Relaxed structures from a DFT study of GaAs (F-43m); under a constant hydrostatic pressure of 8 GPa, in tension along [100]

They can include metastable forms, forms that only their symmetry keeps from distorting, and reference structures, such as a clean host or a free molecule. Many lattices were held, and may come from another functional.

The crystal (GaAs), relaxed in r2SCAN with its tensile strain held at 1% and its other strains free, under a hydrostatic pressure of 8 GPa:
{"group": "I-4m2", "cell": {"a": 3.877, "c": 5.557}, "sites": [["As", "2d", 0, 0.5, 0.75], ["Ga", "2a", 0, 0, 0]]}

The crystal (GaAs), relaxed in r2SCAN with its tensile strain held at 2.5% and its other strains free, under a hydrostatic pressure of 8 GPa:
{"group": "I-4m2", "cell": {"a": 3.857, "c": 5.64}, "sites": [["As", "2d", 0, 0.5, 0.75], ["Ga", "2a", 0, 0, 0]]}

The crystal (GaAs), relaxed in r2SCAN with its tensile strain held at 5% and its other strains free, under a hydrostatic pressure of 8 GPa:
{"group": "I-4m2", "cell": {"a": 3.826, "c": 5.777}, "sites": [["As", "2d", 0, 0.5, 0.75], ["Ga", "2a", 0, 0, 0]]}

The crystal (GaAs), relaxed in r2SCAN with its tensile strain held at 7.5% and its other strains free, under a hydrostatic pressure of 8 GPa:
{"group": "I-4m2", "cell": {"a": 3.797, "c": 5.915}, "sites": [["As", "2d", 0, 0.5, 0.75], ["Ga", "2a", 0, 0, 0]]}

The crystal (GaAs), relaxed in r2SCAN with its tensile strain held at 10% and its other strains free, under a hydrostatic pressure of 8 GPa:
{"group": "I-4m2", "cell": {"a": 3.772, "c": 6.052}, "sites": [["As", "2d", 0, 0.5, 0.75], ["Ga", "2a", 0, 0, 0]]}

The crystal (GaAs), relaxed in r2SCAN with its tensile strain held at 12.5% and its other strains free, under a hydrostatic pressure of 8 GPa:
{"group": "I-4m2", "cell": {"a": 3.748, "c": 6.19}, "sites": [["As", "2d", 0, 0.5, 0.75], ["Ga", "2a", 0, 0, 0]]}

The crystal (GaAs), relaxed in r2SCAN with its tensile strain held at 15% and its other strains free, under a hydrostatic pressure of 8 GPa:
{"group": "I-4m2", "cell": {"a": 3.727, "c": 6.327}, "sites": [["As", "2d", 0, 0.5, 0.75], ["Ga", "2a", 0, 0, 0]]}

The crystal (GaAs), relaxed in r2SCAN with its tensile strain held at 17.5% and its other strains free, under a hydrostatic pressure of 8 GPa:
{"group": "I-4m2", "cell": {"a": 3.708, "c": 6.465}, "sites": [["As", "2d", 0, 0.5, 0.75], ["Ga", "2a", 0, 0, 0]]}

The crystal (GaAs), relaxed in r2SCAN with its tensile strain held at 20% and its other strains free, under a hydrostatic pressure of 8 GPa:
{"group": "I-4m2", "cell": {"a": 3.69, "c": 6.603}, "sites": [["As", "2d", 0, 0.5, 0.75], ["Ga", "2a", 0, 0, 0]]}

The crystal (GaAs), relaxed in r2SCAN with its tensile strain held at 22.5% and its other strains free, under a hydrostatic pressure of 8 GPa:
{"group": "I-4m2", "cell": {"a": 3.671, "c": 6.74}, "sites": [["As", "2d", 0, 0.5, 0.75], ["Ga", "2a", 0, 0, 0]]}

The crystal (GaAs), relaxed in r2SCAN with its tensile strain held at 25% and its other strains free, under a hydrostatic pressure of 8 GPa:
{"group": "I-4m2", "cell": {"a": 3.649, "c": 6.878}, "sites": [["As", "2d", 0, 0.5, 0.75], ["Ga", "2a", 0, 0, 0]]}

The crystal (GaAs), relaxed in r2SCAN with its tensile strain held at 27.5% and its other strains free, under a hydrostatic pressure of 8 GPa:
{"group": "I-4m2", "cell": {"a": 3.622, "c": 7.015}, "sites": [["As", "2d", 0, 0.5, 0.75], ["Ga", "2a", 0, 0, 0]]}

The crystal (GaAs), relaxed in r2SCAN with its tensile strain held at 30% and its other strains free, under a hydrostatic pressure of 8 GPa:
{"group": "I-4m2", "cell": {"a": 3.591, "c": 7.153}, "sites": [["As", "2d", 0, 0.5, 0.75], ["Ga", "2a", 0, 0, 0]]}

The crystal (GaAs), relaxed in r2SCAN with its tensile strain held at 32.5% and its other strains free, under a hydrostatic pressure of 8 GPa:
{"group": "I-4m2", "cell": {"a": 3.541, "c": 7.29}, "sites": [["As", "2d", 0, 0.5, 0.75], ["Ga", "2a", 0, 0, 0]]}

The crystal (GaAs), relaxed in r2SCAN with its tensile strain held at 28.7% and its other strains free, under a hydrostatic pressure of 8 GPa:
{"group": "I-4m2", "cell": {"a": 3.609, "c": 7.081}, "sites": [["As", "2d", 0, 0.5, 0.75], ["Ga", "2a", 0, 0, 0]]}

The crystal (GaAs), relaxed in PBEsol with its tensile strain held at 1% and its other strains free, under a hydrostatic pressure of 8 GPa:
{"group": "I-4m2", "cell": {"a": 3.867, "c": 5.543}, "sites": [["As", "2d", 0, 0.5, 0.75], ["Ga", "2a", 0, 0, 0]]}

The crystal (GaAs), relaxed in PBEsol with its tensile strain held at 2.5% and its other strains free, under a hydrostatic pressure of 8 GPa:
{"group": "I-4m2", "cell": {"a": 3.846, "c": 5.625}, "sites": [["As", "2d", 0, 0.5, 0.75], ["Ga", "2a", 0, 0, 0]]}

The crystal (GaAs), relaxed in PBEsol with its tensile strain held at 5% and its other strains free, under a hydrostatic pressure of 8 GPa:
{"group": "I-4m2", "cell": {"a": 3.815, "c": 5.763}, "sites": [["As", "2d", 0, 0.5, 0.75], ["Ga", "2a", 0, 0, 0]]}

The crystal (GaAs), relaxed in PBEsol with its tensile strain held at 7.5% and its other strains free, under a hydrostatic pressure of 8 GPa:
{"group": "I-4m2", "cell": {"a": 3.785, "c": 5.9}, "sites": [["As", "2d", 0, 0.5, 0.75], ["Ga", "2a", 0, 0, 0]]}

The crystal (GaAs), relaxed in PBEsol with its tensile strain held at 10% and its other strains free, under a hydrostatic pressure of 8 GPa:
{"group": "I-4m2", "cell": {"a": 3.758, "c": 6.037}, "sites": [["As", "2d", 0, 0.5, 0.75], ["Ga", "2a", 0, 0, 0]]}

The crystal (GaAs), relaxed in PBEsol with its tensile strain held at 12.5% and its other strains free, under a hydrostatic pressure of 8 GPa:
{"group": "I-4m2", "cell": {"a": 3.733, "c": 6.174}, "sites": [["As", "2d", 0, 0.5, 0.75], ["Ga", "2a", 0, 0, 0]]}

The crystal (GaAs), relaxed in PBEsol with its tensile strain held at 15% and its other strains free, under a hydrostatic pressure of 8 GPa:
{"group": "I-4m2", "cell": {"a": 3.71, "c": 6.311}, "sites": [["As", "2d", 0, 0.5, 0.75], ["Ga", "2a", 0, 0, 0]]}

The crystal (GaAs), relaxed in PBEsol with its tensile strain held at 17.5% and its other strains free, under a hydrostatic pressure of 8 GPa:
{"group": "I-4m2", "cell": {"a": 3.687, "c": 6.449}, "sites": [["As", "2d", 0, 0.5, 0.75], ["Ga", "2a", 0, 0, 0]]}

The crystal (GaAs), relaxed in PBEsol with its tensile strain held at 20% and its other strains free, under a hydrostatic pressure of 8 GPa:
{"group": "I-4m2", "cell": {"a": 3.663, "c": 6.586}, "sites": [["As", "2d", 0, 0.5, 0.75], ["Ga", "2a", 0, 0, 0]]}

The crystal (GaAs), relaxed in PBEsol with its tensile strain held at 22.5% and its other strains free, under a hydrostatic pressure of 8 GPa:
{"group": "I-4m2", "cell": {"a": 3.636, "c": 6.723}, "sites": [["As", "2d", 0, 0.5, 0.75], ["Ga", "2a", 0, 0, 0]]}

The crystal (GaAs), relaxed in PBEsol with its tensile strain held at 27.5% and its other strains free, under a hydrostatic pressure of 8 GPa:
{"group": "I-4m2", "cell": {"a": 3.572, "c": 6.997}, "sites": [["As", "2d", 0, 0.5, 0.75], ["Ga", "2a", 0, 0, 0]]}

The crystal (GaAs), relaxed in PBEsol with its tensile strain held at 30% and its other strains free, under a hydrostatic pressure of 8 GPa:
{"group": "I-4m2", "cell": {"a": 3.516, "c": 7.135}, "sites": [["As", "2d", 0, 0.5, 0.75], ["Ga", "2a", 0, 0, 0]]}

The crystal (GaAs), relaxed in PBEsol with its tensile strain held at 25% and its other strains free, under a hydrostatic pressure of 8 GPa:
{"group": "I-4m2", "cell": {"a": 3.609, "c": 6.86}, "sites": [["As", "2d", 0, 0.5, 0.75], ["Ga", "2a", 0, 0, 0]]}

The crystal (GaAs), relaxed in RPBE with its tensile strain held at 1% and its other strains free, under a hydrostatic pressure of 8 GPa:
{"group": "I-4m2", "cell": {"a": 3.942, "c": 5.65}, "sites": [["As", "2d", 0, 0.5, 0.75], ["Ga", "2a", 0, 0, 0]]}

The crystal (GaAs), relaxed in RPBE with its tensile strain held at 2.5% and its other strains free, under a hydrostatic pressure of 8 GPa:
{"group": "I-4m2", "cell": {"a": 3.922, "c": 5.734}, "sites": [["As", "2d", 0, 0.5, 0.75], ["Ga", "2a", 0, 0, 0]]}

The crystal (GaAs), relaxed in RPBE with its tensile strain held at 5% and its other strains free, under a hydrostatic pressure of 8 GPa:
{"group": "I-4m2", "cell": {"a": 3.89, "c": 5.874}, "sites": [["As", "2d", 0, 0.5, 0.75], ["Ga", "2a", 0, 0, 0]]}

The crystal (GaAs), relaxed in RPBE with its tensile strain held at 7.5% and its other strains free, under a hydrostatic pressure of 8 GPa:
{"group": "I-4m2", "cell": {"a": 3.862, "c": 6.014}, "sites": [["As", "2d", 0, 0.5, 0.75], ["Ga", "2a", 0, 0, 0]]}

The crystal (GaAs), relaxed in RPBE with its tensile strain held at 10% and its other strains free, under a hydrostatic pressure of 8 GPa:
{"group": "I-4m2", "cell": {"a": 3.835, "c": 6.154}, "sites": [["As", "2d", 0, 0.5, 0.75], ["Ga", "2a", 0, 0, 0]]}

The crystal (GaAs), relaxed in RPBE with its tensile strain held at 12.5% and its other strains free, under a hydrostatic pressure of 8 GPa:
{"group": "I-4m2", "cell": {"a": 3.812, "c": 6.294}, "sites": [["As", "2d", 0, 0.5, 0.75], ["Ga", "2a", 0, 0, 0]]}

The crystal (GaAs), relaxed in RPBE with its tensile strain held at 15% and its other strains free, under a hydrostatic pressure of 8 GPa:
{"group": "I-4m2", "cell": {"a": 3.79, "c": 6.433}, "sites": [["As", "2d", 0, 0.5, 0.75], ["Ga", "2a", 0, 0, 0]]}

The crystal (GaAs), relaxed in RPBE with its tensile strain held at 17.5% and its other strains free, under a hydrostatic pressure of 8 GPa:
{"group": "I-4m2", "cell": {"a": 3.769, "c": 6.573}, "sites": [["As", "2d", 0, 0.5, 0.75], ["Ga", "2a", 0, 0, 0]]}

The crystal (GaAs), relaxed in RPBE with its tensile strain held at 20% and its other strains free, under a hydrostatic pressure of 8 GPa:
{"group": "I-4m2", "cell": {"a": 3.748, "c": 6.713}, "sites": [["As", "2d", 0, 0.5, 0.75], ["Ga", "2a", 0, 0, 0]]}

The crystal (GaAs), relaxed in RPBE with its tensile strain held at 22.5% and its other strains free, under a hydrostatic pressure of 8 GPa:
{"group": "I-4m2", "cell": {"a": 3.726, "c": 6.853}, "sites": [["As", "2d", 0, 0.5, 0.75], ["Ga", "2a", 0, 0, 0]]}

The crystal (GaAs), relaxed in RPBE with its tensile strain held at 25% and its other strains free, under a hydrostatic pressure of 8 GPa:
{"group": "I-4m2", "cell": {"a": 3.697, "c": 6.993}, "sites": [["As", "2d", 0, 0.5, 0.75], ["Ga", "2a", 0, 0, 0]]}

The crystal (GaAs), relaxed in RPBE with its tensile strain held at 30% and its other strains free, under a hydrostatic pressure of 8 GPa:
{"group": "I-4m2", "cell": {"a": 3.628, "c": 7.273}, "sites": [["As", "2d", 0, 0.5, 0.75], ["Ga", "2a", 0, 0, 0]]}

The crystal (GaAs), relaxed in RPBE with its tensile strain held at 27.5% and its other strains free, under a hydrostatic pressure of 8 GPa:
{"group": "I-4m2", "cell": {"a": 3.668, "c": 7.133}, "sites": [["As", "2d", 0, 0.5, 0.75], ["Ga", "2a", 0, 0, 0]]}
